Relaxed surfaces of In16O17 (Cm)

Miller indices refer to the conventional cell with roughly a = 12.2 Å, b = 9.7 Å, c = 11.0 Å, beta = 115.8°. A slab's termination, or an adsorbate's site, needn't be the most stable one. Unless it was free, the lattice is the bulk crystal's, which may come from another functional.

A (112) slab (48 In and 51 O atoms), relaxed in r2SCAN with the first 33 atoms held:
99
Lattice="7.8136 0 0 -0.4632 20.727 0 0 0 23.75" pbc="T T F"
O 3.533 10.643 10.838
O 7.81 0.007 10.934
O 2.886 2.608 10.923
O 5.844 5.121 10.945
O 0.708 7.867 10.872
O 6.589 12.882 11.048
O 1.553 15.58 10.968
O 4.473 18.146 10.989
In 2.642 8.705 11.186
In 2.056 0.624 11.344
In 4.961 3.139 11.278
In 0.1 5.805 11.27
In 3.648 16.146 11.311
In 6.55 18.736 11.347
In 5.641 10.888 11.392
In 0.824 13.587 11.451
O 4.33 7.961 11.895
In 6.664 1.252 12.318
In 1.808 3.911 12.313
In 7.364 8.978 12.444
In 5.416 14.187 12.39
In 0.463 16.821 12.402
In 3.354 19.398 12.42
In 2.516 11.711 12.484
In 4.907 6.194 12.57
O 0.899 1.941 12.697
O 3.893 4.336 12.818
O 1.631 9.717 12.792
O 4.61 12.191 12.835
O 7.462 14.832 12.814
O 2.545 17.396 12.773
O 5.434 19.997 12.763
O 6.928 6.88 12.912
O 5.437 17.177 7.243
O 4.844 9.101 7.312
O 2.599 14.422 7.259
O 3.985 1.342 7.363
O 6.886 3.917 7.366
O 2.005 6.476 7.37
O 0.031 11.566 7.447
O 0.622 19.471 7.391
In 4.459 15.331 7.535
In 5.982 2.015 7.811
In 1.07 4.582 7.803
In 6.837 9.711 7.785
In 1.967 12.43 7.767
O 6.108 14.298 7.784
In -0.341 17.568 7.803
In 2.598 20.181 7.832
In 3.968 7.216 7.857
In 0.786 7.783 8.574
In 3.715 10.461 8.576
In 7.754 0.04 8.691
In 2.835 2.633 8.668
In 5.74 5.222 8.686
In 1.423 15.586 8.721
In 4.369 18.299 8.76
In 6.757 12.77 8.854
O 2.767 8.553 9.044
O 4.852 3.292 9.118
O -0.048 5.863 9.104
O 3.457 16.343 9.131
O 1.956 0.713 9.161
O 5.737 10.927 9.188
O 6.425 18.837 9.19
O 0.914 13.546 9.267
O 6.685 1.222 14.506
O 1.706 4.006 14.483
O 7.501 8.975 14.619
O 2.628 11.525 14.643
O 5.494 14.127 14.58
O 0.597 16.7 14.581
O 3.556 19.231 14.604
O 4.732 6.264 14.703
In 0.769 2.109 14.9
In 1.728 9.591 15.04
In -0.294 14.763 15.048
In 2.632 17.298 14.996
In 5.591 19.935 14.99
In 3.746 4.346 15.146
In 4.64 12.193 15.082
In 6.711 7.048 15.197
O 2.275 1.347 15.931
In 3.523 7.603 15.882
In 6.4 10.244 15.939
In 1.482 12.793 15.934
In 4.385 15.375 15.913
In 7.308 17.953 15.906
In 5.51 2.361 15.952
In 0.651 5.129 15.993
In 2.621 20.307 16.203
O 7.447 3.26 16.289
O 2.659 5.708 16.439
O 5.472 8.354 16.388
O 0.588 10.894 16.379
O 3.473 13.494 16.38
O 6.374 16.074 16.355
O 1.514 18.551 16.416
O 5.027 0.348 16.52

A (010) slab (48 In and 51 O atoms), relaxed in r2SCAN with the first 51 atoms held:
99
Lattice="11.0768 0 0 -5.2692 11.0721 0 0 0 28.8944" pbc="T T F"
In -5.227 11.037 11.43
O -1.225 4.096 11.709
O 7.007 4.09 11.917
O 7.064 6.905 11.878
O -1.192 6.969 11.906
O 6.949 1.347 12.019
O 4.211 1.405 12.014
O 4.241 4.136 12.019
O 1.576 6.941 12.036
O 4.314 6.883 12.032
O -1.139 9.722 11.982
O 1.607 9.672 12.032
O 1.442 1.433 12.144
O 1.496 4.186 12.069
O 4.372 9.626 12.134
O 9.699 1.369 12.172
O -3.86 9.632 12.341
In -2.592 5.501 12.62
In 5.62 2.768 13.026
In 0.174 8.299 13.022
In 2.871 0.042 13.083
In 0.016 2.891 13.057
In 2.909 5.534 13.054
In 5.742 8.176 13.069
In 2.969 11.027 13.074
O -2.051 4.974 14.447
In 2.871 0.042 15.812
In 0.016 2.891 15.837
In 2.909 5.534 15.84
In 5.742 8.176 15.825
In 2.969 11.027 15.82
In 5.62 2.768 15.868
In 0.174 8.299 15.873
In -2.592 5.501 16.274
O -3.86 9.632 16.553
O 9.699 1.369 16.722
O 1.442 1.433 16.75
O 1.496 4.186 16.826
O 4.372 9.626 16.761
O 6.949 1.347 16.876
O 4.211 1.405 16.88
O 4.241 4.136 16.876
O 1.576 6.941 16.858
O 4.314 6.883 16.862
O -1.139 9.722 16.913
O 1.607 9.672 16.863
O 7.007 4.09 16.978
O 7.064 6.905 17.016
O -1.192 6.969 16.988
O -1.225 4.096 17.185
In -5.227 11.037 17.464
In -1.877 5.188 7.138
O -1.533 3.257 7.209
O 6.311 1.466 7.3
O -1.378 7.048 7.304
O -1.636 10.216 7.412
O 7.175 4.704 7.524
O 6.517 7.956 7.699
O 3.703 5.758 7.761
In 4.998 9.48 7.977
In 7.736 2.67 8.081
In 5.16 0.121 8.22
In -2.531 8.542 8.161
In 5.843 6.06 8.252
In 2.654 7.388 8.568
In 2.701 4.245 8.768
O 1.258 5.725 9.184
O 5.919 10.508 9.483
In 8.346 2.613 10.872
In -2.619 8.431 10.945
In 5.642 5.503 10.959
In 0.235 5.596 11.013
In 0.288 11.055 10.975
In 2.825 2.75 11.143
In 2.984 8.321 11.137
In 2.825 2.75 17.752
In 2.984 8.321 17.758
In 5.642 5.503 17.935
In 0.235 5.596 17.881
In -2.619 8.431 17.95
In 0.288 11.055 17.92
In 8.346 2.613 18.023
O 5.919 10.508 19.411
O 1.258 5.725 19.71
In 2.701 4.245 20.126
In 2.654 7.388 20.326
In 5.843 6.06 20.642
In 5.16 0.121 20.675
In -2.531 8.542 20.734
In 7.736 2.67 20.814
In 4.998 9.48 20.918
O 3.703 5.758 21.133
O 6.517 7.956 21.195
O 7.175 4.704 21.371
O -1.636 10.216 21.483
O 6.311 1.466 21.595
O -1.378 7.048 21.59
O -1.533 3.257 21.686
In -1.877 5.188 21.757

A (31-2) slab (48 In and 51 O atoms), relaxed in r2SCAN with the first 33 atoms held:
99
Lattice="11.1975 0 0 -5.5356 14.7689 0 0 0 23.4523" pbc="T T F"
O 10.552 1.155 10.816
O 6.413 4.898 10.827
O -1.391 6.773 10.762
O 2.198 8.694 10.806
O 5.699 10.397 10.834
O 3.037 2.743 10.875
O -1.94 12.127 10.895
O 1.574 14.089 10.865
O 1.663 5.399 10.979
In 0.726 7.139 11.003
In 1.52 1.176 11.134
In 5.192 3.116 11.187
In 8.588 4.976 11.195
In 4.368 8.665 11.217
In -3.35 10.441 11.237
In 3.732 14.182 11.21
In 0.246 12.397 11.33
In 6.373 0.874 12.199
In 9.817 2.641 12.248
In 4.938 11.892 12.243
In -2.823 13.68 12.156
In 5.601 6.322 12.274
In -2.162 8.184 12.255
In 2.306 4.136 12.357
In 1.448 10.113 12.361
O -0.677 14.051 12.436
O 8.519 0.898 12.632
O 0.799 2.614 12.639
O 7.789 6.427 12.625
O 0.028 8.387 12.582
O 3.632 10.18 12.629
O -4.091 11.954 12.607
O 4.397 4.518 12.69
O 3.638 1.71 7.298
O 7.157 3.354 7.316
O 6.457 8.934 7.271
O 2.324 12.656 7.292
O -2.433 13.315 7.337
O 5.712 14.544 7.26
O -0.495 5.148 7.423
O 3.047 7.025 7.425
In 2.122 0.231 7.465
O -1.041 10.505 7.467
In -2.633 9.055 7.705
In 1.048 10.982 7.735
In 4.437 12.853 7.731
In 5.753 1.758 7.753
In 9.268 3.573 7.761
In 5.149 7.283 7.771
In 1.601 5.477 8.002
In -1.409 6.742 8.49
In 2.262 8.674 8.507
In 10.452 1.254 8.601
In 6.364 4.928 8.569
In 5.691 10.475 8.58
In 1.476 14.143 8.608
In 2.864 3.153 8.699
In -1.838 12.025 8.711
O 0.689 7.209 8.864
O 1.4 1.518 8.993
O 8.474 5.079 9.039
O 5.019 3.302 9.055
O 4.37 8.808 9.063
O -3.378 10.547 9.067
O 0.252 12.407 9.15
O 3.617 14.329 9.052
O -2.779 13.643 14.326
O 6.386 0.731 14.37
O 9.852 2.499 14.421
O 5.714 6.195 14.444
O -1.998 8.003 14.406
O 5.058 11.721 14.417
O 2.226 4.256 14.472
O 1.597 9.721 14.478
In -0.699 14.052 14.677
In 0.133 8.111 14.796
In 3.755 10.033 14.837
In 8.514 0.823 14.865
In 0.764 2.651 14.904
In 4.375 4.551 14.934
In 7.841 6.37 14.866
In -4.002 11.915 14.853
In 1.962 0.325 15.704
In 5.621 2.238 15.715
In 9.06 4.012 15.703
In 1.399 5.819 15.671
In 4.939 7.711 15.717
In -2.74 9.538 15.716
In 4.23 13.21 15.711
O 4.054 0.782 15.969
In 0.882 11.043 15.989
O -0.16 12.692 16.005
O -0.016 4.245 16.113
O 3.5 6.114 16.113
O 7.051 7.934 16.135
O 7.723 2.37 16.159
O -0.621 9.554 16.199
O 2.942 11.509 16.176
O -4.856 13.427 16.152

A (102) slab (96 In and 102 O atoms), relaxed in r2SCAN with the first 66 atoms held:
198
Lattice="9.6879 0 0 0 30.9449 0 0 0 24.4382" pbc="T T F"
In 1.373 19.326 11.14
In 8.315 19.326 11.14
In 1.378 23.303 11.133
In 8.31 23.303 11.133
In 1.425 7.722 11.197
In 8.262 7.722 11.197
In 1.393 11.611 11.223
In 8.295 11.611 11.223
O 2.429 13.542 11.2
O 7.259 13.542 11.2
In 1.421 15.484 11.231
In 8.267 15.484 11.231
O 2.429 17.429 11.189
O 7.259 17.429 11.189
O 2.313 21.309 11.165
O 7.375 21.309 11.165
O 2.569 25.136 11.191
O 7.119 25.136 11.191
In 1.827 27.133 11.227
In 7.861 27.133 11.227
O 0 27.888 11.246
O 2.738 29.093 11.224
O 6.95 29.093 11.224
O 2.303 1.917 11.273
O 7.385 1.917 11.273
In 1.365 3.911 11.323
In 8.323 3.911 11.323
O 2.465 5.786 11.252
O 7.222 5.786 11.252
O 2.411 9.673 11.252
O 7.277 9.673 11.252
In 1.39 30.823 11.27
In 8.298 30.823 11.27
In 3.471 13.524 13.122
In 6.217 13.524 13.122
O 2.531 15.507 13.147
O 7.157 15.507 13.147
In 3.466 17.501 13.115
In 6.222 17.501 13.115
In 3.419 1.92 13.179
In 6.269 1.92 13.179
O 2.433 3.871 13.234
O 7.255 3.871 13.234
In 3.451 5.809 13.205
In 6.237 5.809 13.205
O 2.415 7.74 13.182
O 7.272 7.74 13.182
In 3.423 9.682 13.212
In 6.265 9.682 13.212
O 2.415 11.627 13.171
O 7.273 11.627 13.171
O 2.275 19.334 13.173
O 7.413 19.334 13.173
In 3.017 21.331 13.208
In 6.671 21.331 13.208
O 4.844 22.086 13.227
O 2.106 23.292 13.205
O 7.582 23.292 13.205
O 2.378 30.929 13.234
O 7.309 30.929 13.234
In 3.454 25.021 13.252
In 6.234 25.021 13.252
O 2.541 27.06 13.254
O 7.147 27.06 13.254
In 3.479 29.054 13.305
In 6.209 29.054 13.305
O 0 7.662 6.371
O 2.19 1.977 7.231
O 7.498 1.977 7.231
O 2.541 5.758 7.221
O 7.147 5.758 7.221
In 1.78 7.715 7.239
In 7.908 7.715 7.239
O 2.32 29.036 7.216
O 7.368 29.036 7.216
In 1.376 -0.003 7.292
In 8.311 -0.003 7.292
In 1.384 3.983 7.251
In 8.304 3.983 7.251
O 2.456 9.708 7.299
O 7.232 9.708 7.299
O 2.288 13.518 7.306
O 7.399 13.518 7.306
O 2.295 17.399 7.291
O 7.392 17.399 7.291
O 2.31 21.279 7.28
O 7.378 21.279 7.28
O 2.269 25.163 7.261
O 7.419 25.163 7.261
In 1.412 11.565 7.407
In 8.276 11.565 7.407
In 1.397 15.46 7.41
In 8.291 15.46 7.41
In 1.406 19.345 7.391
In 8.282 19.345 7.391
In 1.397 23.21 7.363
In 8.291 23.21 7.363
In 1.401 27.117 7.409
In 8.287 27.117 7.409
In 3.466 25.136 9.102
In 6.222 25.136 9.102
In 3.467 29.115 9.104
In 6.221 29.115 9.104
O 2.298 -0.002 9.231
O 7.39 -0.002 9.231
In 3.022 2.009 9.223
In 6.666 2.009 9.223
In 3.449 5.685 9.245
In 6.239 5.685 9.245
In 3.428 13.526 9.191
In 6.26 13.526 9.191
In 3.438 17.4 9.178
In 6.25 17.4 9.178
O 2.462 19.348 9.249
O 7.226 19.348 9.249
In 3.43 21.296 9.199
In 6.258 21.296 9.199
O 2.44 23.231 9.224
O 7.248 23.231 9.224
O 2.561 27.121 9.204
O 7.127 27.121 9.204
O 2.095 3.959 9.266
O 7.592 3.959 9.266
O 2.466 7.703 9.264
O 7.222 7.703 9.264
In 3.447 9.669 9.266
In 6.241 9.669 9.266
O 2.412 11.594 9.297
O 7.276 11.594 9.297
O 2.431 15.469 9.277
O 7.256 15.469 9.277
O 4.844 2.761 9.405
O 2.42 1.936 15.149
O 7.268 1.936 15.149
O 2.421 5.817 15.136
O 7.267 5.817 15.136
O 2.53 13.543 15.127
O 7.158 13.543 15.127
O 0 16.314 15.051
In 1.399 0.013 15.248
In 8.289 0.013 15.248
In 1.417 3.871 15.223
In 8.271 3.871 15.223
In 1.395 7.726 15.16
In 8.293 7.726 15.16
O 2.38 9.704 15.154
O 7.308 9.704 15.154
In 1.4 11.666 15.153
In 8.288 11.666 15.153
In 1.817 15.554 15.205
In 7.87 15.554 15.205
O 2.742 17.509 15.176
O 6.946 17.509 15.176
O 2.277 21.255 15.215
O 7.411 21.255 15.215
O 2.448 25.125 15.194
O 7.24 25.125 15.194
In 1.421 27.056 15.214
In 8.267 27.056 15.214
O 2.37 29.009 15.185
O 7.317 29.009 15.185
In 1.391 19.231 15.297
In 8.297 19.231 15.297
In 1.368 23.254 15.345
In 8.32 23.254 15.345
In 3.449 1.943 17.015
In 6.239 1.943 17.015
In 3.432 5.83 17.014
In 6.256 5.83 17.014
In 3.435 21.267 17.014
In 6.253 21.267 17.014
In 3.435 29.011 17.036
In 6.253 29.011 17.036
O 2.547 0.011 17.141
O 7.14 0.011 17.141
O 2.554 3.889 17.118
O 7.134 3.889 17.118
O 2.405 7.712 17.124
O 7.283 7.712 17.124
O 2.333 11.67 17.144
O 7.355 11.67 17.144
In 3.448 13.474 17.081
In 6.24 13.474 17.081
In 3.453 25.159 17.071
In 6.234 25.159 17.071
O 2.526 27.077 17.147
O 7.162 27.077 17.147
In 3.076 9.693 17.179
In 6.611 9.693 17.179
O 2.672 15.476 17.176
O 7.016 15.476 17.176
In 3.476 17.483 17.186
In 6.212 17.483 17.186
O 2.484 19.351 17.223
O 7.204 19.351 17.223
O 2.571 23.208 17.183
O 7.117 23.208 17.183
O 4.844 9.835 18.06
